Relaxed crystal structures

Rb2NaGaAs2 (Ibam), relaxed in HSEsol:
{"group": "Ibam", "cell": {"a": 6.8, "b": 15.297, "c": 6.58}, "sites": [["Rb", "8j", 0.2397, 0.1717, 0], ["Na", "4a", 0, 0, 0.25], ["Ga", "4b", 0.5, 0, 0.25], ["As", "8j", 0.2003, 0.4109, 0]]}

NaGaS2 (I-42d), relaxed in HSEsol:
{"group": "I-42d", "cell": {"a": 6.29, "c": 9.059}, "sites": [["Na", "4a", 0, 0, 0], ["Ga", "4b", 0, 0, 0.5], ["S", "8d", 0.3136, 0.25, 0.125]]}
